Relaxed structures from a DFT study of As on Si's site next to interstitial C in Si (Fd-3m)

They can include metastable forms and reference structures, such as a clean host or a free molecule. Learned potentials proposed many of the starting structures, and made any amorphous part.

A periodic cell (AsCSi255, charge +1), relaxed in r2SCAN:
257
Lattice="-10.8885 10.8885 10.8885 10.8885 -10.8885 10.8885 10.8885 10.8885 -10.8885" pbc="T T T"
Si 8.194 8.172 -5.493
Si 10.885 10.887 -5.441
Si 6.85 6.8 -4.152
Si 9.521 4.086 -4.082
Si 14.975 4.112 -4.054
Si 12.246 6.807 -4.086
Si 9.518 9.524 -4.088
Si 6.799 12.247 -4.095
Si 5.501 8.186 -2.846
Si 5.439 2.73 -2.72
Si 10.877 2.738 -2.709
Si 16.337 2.736 -2.71
Si 8.154 5.456 -2.731
Si 13.607 5.464 -2.707
Si 10.88 8.166 -2.727
Si 8.146 10.881 -2.725
Si 5.44 13.603 -2.727
Si 3.985 6.977 -1.566
Si 9.49 1.399 -1.354
Si 14.974 1.373 -1.353
Si 12.243 4.097 -1.354
Si 6.722 4.172 -1.363
Si 9.515 6.811 -1.365
Si 6.78 9.509 -1.366
Si 12.244 9.518 -1.36
Si 4.07 12.244 -1.37
Si 9.511 12.236 -1.359
Si 1.365 14.962 -1.365
Si 6.793 14.964 -1.359
Si 4.072 17.689 -1.361
Si 1.34 4.063 -1.341
C 2.726 8.144 -1.079
Si 0.011 0.004 -0.005
Si 5.435 0.008 0.003
Si 10.865 0.024 -0.003
Si 16.339 0.009 -0.001
Si 2.734 2.727 0.007
Si 13.607 2.734 0.001
Si 8.108 2.78 -0.009
Si 0.022 5.485 0.007
Si 10.876 5.456 0
Si 5.297 5.581 -0.034
Si 8.152 8.17 -0.002
Si 0.162 10.736 -0.027
Si 5.41 10.867 -0.002
Si 10.878 10.877 -0.004
Si 2.725 13.604 0.002
Si 8.148 13.597 0
Si 0.01 16.324 -0.001
Si 5.434 16.328 -0.002
Si 2.692 8.184 0.663
Si 4.074 -1.357 1.358
Si 9.515 -1.35 1.352
Si 1.36 1.367 1.365
Si 6.788 1.383 1.355
Si 12.238 1.373 1.354
Si 17.703 1.372 1.354
Si -1.343 4.095 1.363
Si 4.06 4.122 1.365
Si 9.502 4.104 1.354
Si 14.973 4.098 1.352
Si 6.759 6.837 1.352
Si 12.243 6.816 1.356
Si -1.319 9.506 1.358
Si 9.517 9.525 1.364
Si 1.383 12.221 1.362
Si 6.784 12.234 1.361
Si -1.345 14.951 1.354
Si 4.079 14.969 1.365
Si 1.37 17.689 1.356
Si -1.349 20.418 1.352
Si 1.253 6.695 1.625
Si 4.16 9.659 1.609
Si 2.724 0.005 2.726
Si 8.153 0.014 2.708
Si 13.608 0.007 2.706
Si 19.068 0.007 2.704
Si 0.004 2.724 2.732
Si 5.432 2.746 2.718
Si 10.872 2.738 2.707
Si 16.338 2.737 2.704
Si -2.718 5.45 2.728
Si 8.132 5.461 2.711
Si 13.61 5.461 2.708
Si 10.88 8.166 2.724
Si -2.694 10.876 2.714
Si 8.158 10.886 2.726
Si 0.012 13.591 2.717
Si 5.439 13.611 2.73
Si 2.722 16.331 2.727
Si 0.015 19.056 2.708
Si 5.485 8.16 2.83
Si 2.735 5.378 2.854
Si -0.067 8.183 2.851
Si 2.701 10.973 2.861
Si 17.708 -1.357 4.05
Si 4.082 -4.081 4.085
Si 1.36 -1.359 4.084
Si 6.789 -1.354 4.06
Si 12.242 -1.358 4.061
Si -1.362 1.36 4.084
Si 4.083 1.37 4.086
Si 9.519 1.371 4.065
Si 14.972 1.378 4.05
Si -4.082 4.084 4.082
Si 6.798 4.09 4.088
Si 12.242 4.105 4.055
Si 9.512 6.807 4.08
Si -4.071 9.525 4.081
Si 6.84 9.543 4.145
Si 12.247 9.525 4.081
Si -1.354 12.245 4.086
Si 9.523 12.249 4.081
Si 1.362 14.966 4.085
Si -1.34 17.689 4.055
Si 1.347 4.032 4.16
Si -1.409 6.791 4.158
Si 4.088 6.801 4.151
Si 1.353 9.539 4.154
Si 4.096 12.309 4.164
Si 5.445 -5.44 5.448
Si 2.722 -2.72 5.444
Si 8.145 -2.723 5.406
Si 13.628 -2.714 5.409
Si 5.449 0.004 5.442
Si 10.884 0.01 5.415
Si 16.349 0.02 5.389
Si -2.722 2.723 5.445
Si 8.166 2.723 5.441
Si 13.612 2.751 5.398
Si -5.445 5.444 5.444
Si 10.881 5.442 5.437
Si 13.609 8.165 5.442
Si 10.884 10.886 5.441
Si -2.719 13.611 5.44
Si 8.162 13.609 5.442
Si -0.003 16.332 5.44
Si 2.727 2.689 5.491
Si -0.009 5.435 5.483
Si 5.456 5.433 5.483
Si -2.754 8.172 5.489
Si 2.72 8.169 5.491
Si 8.187 8.162 5.48
Si -0.015 10.904 5.486
Si 5.45 10.9 5.481
Si 2.715 13.65 5.494
Si 12.201 -4.071 6.713
Si 9.501 -1.358 6.744
Si 14.994 -1.326 6.739
Si 12.247 1.402 6.74
Si 6.811 -4.076 6.8
Si 4.086 -1.359 6.802
Si 1.355 1.337 6.832
Si 6.818 1.357 6.809
Si -1.372 4.073 6.827
Si 4.088 4.07 6.832
Si 9.53 4.075 6.807
Si 14.968 4.079 6.797
Si -4.106 6.801 6.829
Si 1.355 6.801 6.835
Si 6.816 6.802 6.831
Si 12.246 6.802 6.799
Si -1.376 9.534 6.832
Si 4.087 9.535 6.835
Si 9.543 9.53 6.825
Si -4.085 12.256 6.801
Si 1.357 12.265 6.833
Si 6.813 12.261 6.827
As 13.607 -5.509 8.06
Si 10.843 -2.725 8.096
Si 13.632 0.067 8.064
Si 8.176 -5.435 8.165
Si 5.451 -2.718 8.162
Si 2.724 -0.016 8.179
Si 8.189 -0.013 8.162
Si -0.009 2.709 8.179
Si 5.458 2.707 8.178
Si 10.902 2.708 8.158
Si -2.733 5.441 8.178
Si 2.723 5.436 8.183
Si 8.18 5.433 8.177
Si 13.607 5.439 8.16
Si -5.46 8.168 8.178
Si -0.009 8.17 8.183
Si 5.451 8.166 8.182
Si 10.9 8.163 8.173
Si -2.738 10.901 8.18
Si 2.72 10.899 8.184
Si 8.176 10.894 8.176
Si 12.409 -1.48 9.292
Si 9.537 -9.519 9.533
Si 6.815 -6.792 9.531
Si 4.087 -4.069 9.53
Si 9.538 -4.065 9.523
Si 6.819 -1.364 9.523
Si 4.089 1.348 9.531
Si 9.626 1.269 9.529
Si 6.846 4.043 9.533
Si 1.356 4.072 9.534
Si -1.371 6.804 9.534
Si 4.094 6.794 9.535
Si 9.539 6.8 9.532
Si -9.52 9.528 9.526
Si -4.096 9.532 9.533
Si 1.35 9.54 9.536
Si 6.814 9.532 9.535
Si -6.81 12.252 9.521
Si 8.178 -8.151 10.889
Si 5.45 -5.431 10.886
Si 2.721 -2.72 10.888
Si 8.177 -2.721 10.894
Si 5.456 -0.011 10.887
Si 2.723 2.71 10.885
Si 8.231 2.66 10.877
Si -0.008 5.437 10.886
Si 5.47 5.42 10.882
Si -8.166 8.166 10.887
Si -2.733 8.169 10.888
Si 2.723 8.167 10.884
Si 8.177 8.165 10.886
Si 4.089 -1.37 12.244
Si 1.357 1.347 12.238
Si 6.831 1.342 12.24
Si -1.374 4.073 12.24
Si 4.093 4.07 12.236
Si -4.095 6.805 12.243
Si 1.357 6.804 12.237
Si 6.816 6.797 12.239
Si 4.084 9.532 12.239
Si 6.812 -4.079 12.254
Si 5.448 -2.722 13.614
Si 2.719 -0.017 13.594
Si -0.01 2.707 13.589
Si 5.459 2.707 13.589
Si -2.733 5.439 13.596
Si 2.726 5.438 13.584
Si 8.179 5.434 13.594
Si -5.457 8.167 13.6
Si -0.005 8.171 13.591
Si 5.453 8.167 13.588
Si 4.094 1.336 14.938
Si 1.359 4.07 14.929
Si 6.816 4.069 14.949
Si -1.373 6.809 14.941
Si 4.085 6.803 14.938
Si 4.083 -4.082 14.971
Si -4.085 4.086 14.972
Si 5.448 -0.001 16.326
Si 2.705 2.682 16.273
Si -0.018 5.417 16.278
Si 5.458 5.45 16.289
Si 4.121 4.003 17.583
Si 4.085 -1.362 17.687
Si 1.364 1.356 17.685
Si -1.366 4.09 17.682
Si 2.723 -0.001 19.048
Si -0.005 2.726 19.035

A periodic cell (AsCSi255, net moment 1 μB), relaxed in r2SCAN:
257
Lattice="-10.8885 10.8885 10.8885 10.8885 -10.8885 10.8885 10.8885 10.8885 -10.8885" pbc="T T T"
Si 10.884 10.882 -10.878
Si 9.575 9.537 -9.451
Si 10.922 8.164 -8.116
Si 8.177 10.898 -8.126
Si 9.54 6.8 -6.778
Si 6.809 9.53 -6.781
Si 5.445 5.437 -5.429
Si 10.901 5.433 -5.432
Si 8.173 8.165 -5.429
Si 5.442 10.896 -5.431
Si 6.811 6.799 -4.074
Si 12.263 6.798 -4.077
Si 9.537 9.53 -4.076
Si 6.809 12.258 -4.077
Si 8.184 5.427 -2.727
Si 13.62 5.431 -2.719
Si 5.441 8.169 -2.725
Si 10.9 8.163 -2.723
Si 8.175 10.896 -2.722
Si 5.442 13.621 -2.724
Si 6.816 4.07 -1.37
Si 12.267 4.057 -1.365
Si 17.689 4.072 -1.358
Si 4.081 6.8 -1.37
Si 9.541 6.794 -1.37
Si 14.974 6.798 -1.358
Si 6.81 9.529 -1.37
Si 4.076 12.259 -1.371
Si 2.717 2.705 -0.018
Si 8.182 2.707 -0.012
Si 13.634 2.682 -0.021
Si 19.049 2.723 0.015
Si 5.449 5.435 -0.02
Si 10.903 5.428 -0.012
Si 16.332 5.436 0.005
Si 2.717 8.168 -0.019
Si 8.175 8.161 -0.02
Si 5.442 10.894 -0.019
Si 2.713 13.621 -0.015
Si 2.716 19.055 0.004
Si 16.365 0.074 0.121
Si 6.81 1.354 1.348
Si 4.083 4.064 1.325
Si 9.535 4.075 1.347
Si 1.347 6.806 1.331
Si 6.81 6.8 1.335
Si 12.257 6.8 1.348
Si 4.079 9.531 1.336
Si 9.546 9.527 1.325
Si 1.352 12.258 1.341
Si 6.804 12.264 1.331
Si 4.077 14.992 1.335
Si 4.082 -1.361 1.362
Si 9.543 -1.36 1.358
Si 14.974 -1.364 1.397
Si 1.361 1.359 1.362
Si 12.26 1.35 1.357
Si -1.359 4.086 1.363
Si 14.97 4.067 1.358
Si -1.364 14.974 1.367
Si 1.351 17.697 1.363
Si 17.709 1.425 1.455
Si 5.445 -2.722 2.722
Si 2.725 0.002 2.726
Si 8.174 0.004 2.716
Si 13.608 0.002 2.743
Si 0 2.721 2.724
Si 5.442 2.713 2.697
Si 10.893 2.717 2.714
Si -2.719 5.447 2.728
Si 2.704 5.419 2.661
Si 8.17 5.44 2.696
Si 13.606 5.436 2.716
Si -0.027 8.166 2.68
Si 5.444 8.166 2.682
Si 10.897 8.168 2.697
Si 2.714 10.896 2.688
Si 8.191 10.906 2.661
Si 0 13.61 2.721
Si 5.444 13.637 2.681
Si 2.717 16.332 2.717
Si 10.846 -2.716 2.778
Si 16.333 -2.723 2.756
Si 16.326 2.764 2.778
Si -2.709 16.319 2.76
Si 6.806 4.073 4.045
Si 4.061 6.775 3.995
Si 9.537 6.804 4.045
Si 1.317 9.543 4.018
Si 6.835 9.549 3.995
Si 4.067 12.293 4.018
Si 9.497 -4.088 4.116
Si 14.968 -4.087 4.108
Si 1.388 -1.356 4.113
Si 6.809 -1.359 4.078
Si 12.24 -1.354 4.105
Si -1.348 1.369 4.107
Si 4.087 1.368 4.08
Si 9.524 1.373 4.085
Si 14.964 1.37 4.105
Si -4.078 4.113 4.116
Si 1.366 4.086 4.073
Si 12.237 4.086 4.085
Si -1.353 6.81 4.081
Si 14.969 6.801 4.078
Si -4.081 9.527 4.08
Si 12.242 9.523 4.08
Si -1.355 12.245 4.084
Si 9.524 12.244 4.073
Si -4.079 14.958 4.11
Si 1.365 14.965 4.084
Si 6.8 14.963 4.081
Si 4.083 17.691 4.08
Si 2.661 8.129 5.298
Si 5.481 10.949 5.298
Si 5.449 0.005 5.438
Si 2.729 2.736 5.443
Si 8.156 2.742 5.44
Si 5.418 5.43 5.363
Si 0.018 5.451 5.444
Si 10.868 5.454 5.44
Si -2.715 8.171 5.441
Si 8.18 8.192 5.364
Si 13.605 8.161 5.438
Si 0.014 10.889 5.443
Si 10.874 10.881 5.443
Si 2.721 13.596 5.443
Si 8.159 13.592 5.444
Si 5.439 16.325 5.441
Si 10.875 -5.453 5.458
Si 2.741 -2.726 5.459
Si 8.144 -2.721 5.463
Si 13.603 -2.721 5.458
Si 0.015 0.007 5.461
Si 10.876 0.013 5.454
Si -2.714 2.735 5.458
Si 13.597 2.734 5.454
Si -5.446 5.466 5.463
Si -5.441 10.869 5.459
Si -2.711 13.597 5.457
Si 4.175 9.435 6.481
Si 6.653 6.957 6.651
Si 6.788 -4.089 6.812
Si 12.24 -4.087 6.811
Si 4.097 -1.357 6.808
Si 9.516 -1.356 6.809
Si 14.959 -1.349 6.813
Si 1.375 1.375 6.813
Si 6.803 1.372 6.8
Si 12.21 1.4 6.813
Si -1.347 4.097 6.809
Si 4.1 4.101 6.797
Si 14.966 4.094 6.809
Si 9.436 4.174 6.813
Si -4.078 6.822 6.812
Si 1.383 6.826 6.797
Si 12.238 6.808 6.8
Si -6.81 9.513 6.808
Si -1.348 9.526 6.801
Si 9.509 9.51 6.797
Si -4.076 12.236 6.812
Si 1.436 12.174 6.821
Si 6.785 12.227 6.797
Si -1.332 14.942 6.814
Si -6.808 14.961 6.813
Si 4.084 14.958 6.801
C 5.396 8.214 7.171
Si 8.017 5.593 8.143
Si 2.888 10.722 8.1
Si 8.154 -5.453 8.165
Si 13.602 -5.453 8.166
Si 5.44 -2.723 8.173
Si 10.878 -2.721 8.164
Si 2.736 0.007 8.164
Si 8.157 0.009 8.166
Si 13.586 0.024 8.161
Si 0.018 2.742 8.173
Si 5.444 2.732 8.165
Si 10.829 2.781 8.159
Si -2.714 5.456 8.165
Si 2.756 5.472 8.17
Si 13.601 5.453 8.166
Si -5.443 8.171 8.173
Si 0.013 8.167 8.166
Si 10.878 8.166 8.165
Si -2.71 10.879 8.169
Si 8.138 10.854 8.17
Si -5.441 13.599 8.165
Si 0.046 13.564 8.155
Si 5.443 13.597 8.166
As 5.01 8.6 8.994
Si 12.237 -6.818 9.522
Si 9.514 -4.086 9.518
Si 1.376 -1.36 9.517
Si 6.796 -1.356 9.524
Si 12.24 -1.355 9.518
Si -1.349 1.373 9.522
Si 4.087 1.37 9.531
Si 9.514 1.377 9.522
Si -4.081 4.096 9.518
Si 1.381 4.107 9.537
Si 6.797 4.104 9.522
Si 12.233 4.096 9.522
Si -6.811 6.814 9.524
Si -1.351 6.809 9.53
Si 9.506 6.814 9.522
Si -4.077 9.525 9.531
Si 1.421 9.491 9.512
Si 12.24 9.523 9.531
Si -6.807 12.234 9.517
Si -1.335 12.232 9.523
Si 4.119 12.189 9.512
Si 9.503 12.229 9.537
Si 3.998 6.652 9.801
Si 6.958 9.613 9.801
Si 10.876 -5.447 10.873
Si 2.728 -2.723 10.885
Si 8.151 -2.724 10.876
Si 0.017 0.005 10.87
Si 5.443 0.005 10.892
Si 10.877 0.009 10.873
Si -2.72 2.734 10.873
Si 2.729 2.726 10.899
Si 8.161 2.738 10.884
Si -0.001 5.449 10.904
Si 10.872 5.449 10.884
Si -5.443 5.459 10.876
Si -2.714 8.167 10.893
Si -5.443 10.882 10.885
Si 0.04 10.865 10.868
Si 5.478 5.354 11.006
Si 2.648 8.134 11.009
Si 8.256 8.132 11.006
Si 9.506 -1.355 12.223
Si 6.804 -4.086 12.25
Si 4.083 -1.361 12.251
Si 1.362 1.361 12.25
Si 6.801 1.371 12.251
Si 4.073 4.035 12.326
Si -1.364 4.081 12.251
Si -4.081 6.806 12.25
Si 1.297 6.789 12.344
Si 6.817 6.793 12.309
Si 5.444 -2.723 13.61
Si 2.72 -0.003 13.615
Si 8.166 0.004 13.606
Si 0 2.721 13.612
Si -2.726 5.441 13.616
Si 5.446 2.688 13.661
Si 2.712 5.433 13.651
Si 4.078 1.334 15.002
Si 1.352 4.069 14.995
Si 2.714 2.707 16.35
Si 1.347 1.347 17.701
Si -1.375 4.069 17.698
Si 2.715 -0.014 19.052
Si -0.02 2.704 19.061

A periodic cell (AsCSi255, charge -1), relaxed in r2SCAN:
257
Lattice="-10.8885 10.8885 10.8885 10.8885 -10.8885 10.8885 10.8885 10.8885 -10.8885" pbc="T T T"
Si 10.881 10.882 -10.877
Si 9.577 9.535 -9.447
Si 10.925 8.166 -8.112
Si 8.178 10.9 -8.125
Si 9.542 6.8 -6.776
Si 6.81 9.531 -6.78
Si 5.444 5.436 -5.427
Si 10.903 5.431 -5.431
Si 8.174 8.166 -5.427
Si 5.443 10.897 -5.429
Si 6.812 6.798 -4.074
Si 12.265 6.796 -4.076
Si 9.539 9.531 -4.074
Si 6.81 12.26 -4.076
Si 8.186 5.424 -2.727
Si 13.623 5.427 -2.721
Si 5.441 8.169 -2.724
Si 10.902 8.163 -2.722
Si 8.177 10.898 -2.721
Si 5.442 13.622 -2.723
Si 6.817 4.068 -1.369
Si 12.27 4.051 -1.367
Si 17.688 4.068 -1.358
Si 4.08 6.8 -1.369
Si 9.542 6.793 -1.369
Si 14.977 6.796 -1.361
Si 6.81 9.53 -1.369
Si 4.076 12.26 -1.37
Si 2.716 2.706 -0.017
Si 8.185 2.703 -0.015
Si 13.639 2.676 -0.023
Si 19.049 2.719 0.016
Si 5.45 5.435 -0.018
Si 10.907 5.425 -0.015
Si 16.333 5.434 0.005
Si 2.717 8.169 -0.017
Si 8.175 8.16 -0.018
Si 5.441 10.893 -0.017
Si 2.709 13.625 -0.018
Si 2.715 19.057 0.004
Si 16.366 0.071 0.131
Si 6.811 1.348 1.341
Si 4.081 4.066 1.327
Si 9.536 4.074 1.345
Si 1.348 6.805 1.332
Si 6.808 6.802 1.339
Si 12.262 6.799 1.341
Si 4.081 9.529 1.34
Si 9.544 9.529 1.327
Si 1.351 12.259 1.339
Si 6.805 12.262 1.332
Si 4.077 14.998 1.328
Si 4.082 -1.361 1.363
Si 14.973 -1.363 1.402
Si 12.262 1.349 1.357
Si 1.359 1.358 1.362
Si -1.36 4.084 1.363
Si 14.97 4.065 1.358
Si -1.365 14.975 1.367
Si 1.35 17.697 1.363
Si 17.706 1.426 1.459
Si 5.445 -2.723 2.722
Si 2.726 0.004 2.728
Si 8.174 0.003 2.715
Si 13.609 0.001 2.747
Si 0.002 2.723 2.726
Si 5.445 2.708 2.687
Si 10.894 2.716 2.713
Si -2.717 5.448 2.729
Si 2.713 5.427 2.669
Si 8.172 5.438 2.693
Si 13.607 5.436 2.715
Si -0.032 8.17 2.671
Si 5.444 8.166 2.692
Si 10.902 8.165 2.687
Si 2.712 10.898 2.685
Si 8.183 10.897 2.669
Si 0 13.61 2.72
Si 5.44 13.642 2.671
Si 2.717 16.333 2.716
Si 10.843 -2.718 2.782
Si 16.333 -2.723 2.759
Si 16.328 2.767 2.782
Si -2.709 16.319 2.763
Si 6.801 4.069 4.033
Si 4.063 6.777 4.014
Si 9.541 6.809 4.033
Si 1.313 9.538 4.006
Si 6.833 9.547 4.014
Si 4.072 12.297 4.006
Si 9.494 -4.089 4.119
Si 14.968 -4.088 4.109
Si 1.39 -1.355 4.116
Si 6.808 -1.358 4.079
Si 12.238 -1.354 4.107
Si -1.347 1.37 4.108
Si 4.088 1.373 4.08
Si 9.523 1.374 4.085
Si 14.964 1.372 4.107
Si -4.078 4.116 4.119
Si 1.37 4.09 4.074
Si 12.236 4.087 4.085
Si -1.348 6.811 4.08
Si 14.968 6.802 4.079
Si -4.079 9.526 4.081
Si 12.237 9.522 4.08
Si -1.353 12.243 4.085
Si 9.52 12.24 4.074
Si -4.078 14.956 4.112
Si 1.367 14.963 4.085
Si 6.799 14.958 4.08
Si 4.084 17.689 4.081
Si 2.661 8.154 5.304
Si 5.456 10.949 5.304
Si 5.449 0.009 5.438
Si 2.734 2.744 5.448
Si 8.153 2.746 5.434
Si 5.441 5.429 5.37
Si 0.027 5.457 5.448
Si 10.864 5.457 5.434
Si -2.711 8.171 5.441
Si 8.181 8.169 5.37
Si 13.601 8.161 5.438
Si 0.02 10.886 5.437
Si 10.866 10.876 5.448
Si 2.724 13.59 5.437
Si 8.153 13.583 5.448
Si 5.439 16.321 5.441
Si 10.873 -5.456 5.46
Si 2.743 -2.725 5.461
Si 8.142 -2.722 5.464
Si 13.602 -2.721 5.459
Si 0.017 0.01 5.463
Si 10.875 0.014 5.454
Si -2.711 2.737 5.46
Si 13.596 2.735 5.454
Si -5.445 5.468 5.464
Si -5.441 10.868 5.461
Si -2.71 13.595 5.457
Si 4.206 9.404 6.489
Si 6.628 6.982 6.652
Si 6.788 -4.091 6.812
Si 12.238 -4.089 6.812
Si 4.097 -1.355 6.808
Si 9.514 -1.355 6.81
Si 14.958 -1.348 6.813
Si 1.378 1.379 6.813
Si 6.801 1.378 6.799
Si 12.206 1.404 6.815
Si -1.342 4.101 6.809
Si 4.106 4.114 6.796
Si 14.965 4.096 6.81
Si 9.426 4.184 6.81
Si -4.076 6.822 6.812
Si 1.397 6.833 6.795
Si 12.232 6.809 6.799
Si -1.34 9.524 6.8
Si 9.496 9.504 6.796
Si -4.075 12.234 6.813
Si 1.451 12.159 6.82
Si 6.777 12.213 6.795
Si -1.328 14.938 6.815
Si -6.809 14.959 6.814
Si 4.086 14.95 6.8
C 5.4 8.21 7.16
Si 8.001 5.609 8.127
Si 2.911 10.699 8.093
Si 0.055 13.555 8.148
Si 8.153 -5.456 8.166
Si 13.601 -5.455 8.168
Si 5.439 -2.724 8.171
Si 10.876 -2.721 8.165
Si 2.737 0.01 8.165
Si 8.154 0.013 8.164
Si 13.584 0.026 8.162
Si 0.024 2.748 8.175
Si 5.443 2.74 8.166
Si 10.821 2.789 8.153
Si -2.711 5.457 8.166
Si 2.775 5.491 8.175
Si 13.597 5.456 8.164
Si -5.443 8.171 8.171
Si 0.021 8.167 8.167
Si 10.87 8.167 8.166
Si 8.119 10.835 8.175
Si -2.705 10.876 8.167
Si -5.441 13.597 8.166
Si 5.443 13.589 8.167
As 5.037 8.573 8.962
Si 12.233 -6.822 9.521
Si 9.513 -4.088 9.518
Si 1.378 -1.358 9.518
Si 6.793 -1.355 9.522
Si 12.239 -1.354 9.519
Si -1.345 1.377 9.521
Si 4.089 1.374 9.531
Si 9.511 1.381 9.52
Si -4.079 4.098 9.518
Si 1.393 4.119 9.533
Si 6.797 4.115 9.52
Si 12.229 4.099 9.52
Si -6.812 6.817 9.522
Si -1.346 6.811 9.531
Si 9.495 6.813 9.52
Si -4.075 9.521 9.528
Si 1.433 9.489 9.512
Si 12.236 9.521 9.531
Si -6.808 12.232 9.518
Si -1.33 12.228 9.521
Si 4.121 12.177 9.512
Si 9.491 12.217 9.533
Si 4.007 6.666 9.818
Si 6.944 9.603 9.818
Si 10.877 -5.448 10.875
Si 2.733 -2.725 10.88
Si 8.147 -2.723 10.872
Si 0.016 0.005 10.871
Si 5.442 0.007 10.893
Si 10.874 0.012 10.87
Si -2.719 2.733 10.875
Si 2.729 2.729 10.9
Si 8.157 2.744 10.882
Si 0.002 5.45 10.905
Si -5.444 5.463 10.872
Si 10.866 5.453 10.882
Si -2.712 8.165 10.894
Si -5.442 10.877 10.88
Si 0.046 10.86 10.866
Si 5.475 5.354 11.015
Si 2.65 8.133 11.019
Si 8.256 8.135 11.015
Si 9.501 -1.355 12.217
Si -1.344 9.528 12.246
Si 6.805 -4.086 12.251
Si 4.083 -1.361 12.251
Si 1.363 1.363 12.25
Si 6.801 1.372 12.252
Si 4.076 4.033 12.33
Si -1.362 4.082 12.251
Si -4.081 6.806 12.251
Si 1.295 6.793 12.347
Si 6.818 6.792 12.313
Si 5.444 -2.723 13.611
Si 2.718 -0.004 13.617
Si 8.166 0.005 13.604
Si -0.002 2.719 13.615
Si -2.727 5.439 13.618
Si 5.444 2.685 13.664
Si 2.71 5.432 13.652
Si 4.077 1.331 15.005
Si 1.351 4.069 14.997
Si 2.712 2.704 16.352
Si 4.077 -1.376 17.696
Si 1.342 1.344 17.701
Si -1.379 4.064 17.697
Si 2.712 -0.015 19.054
Si -0.027 2.697 19.064
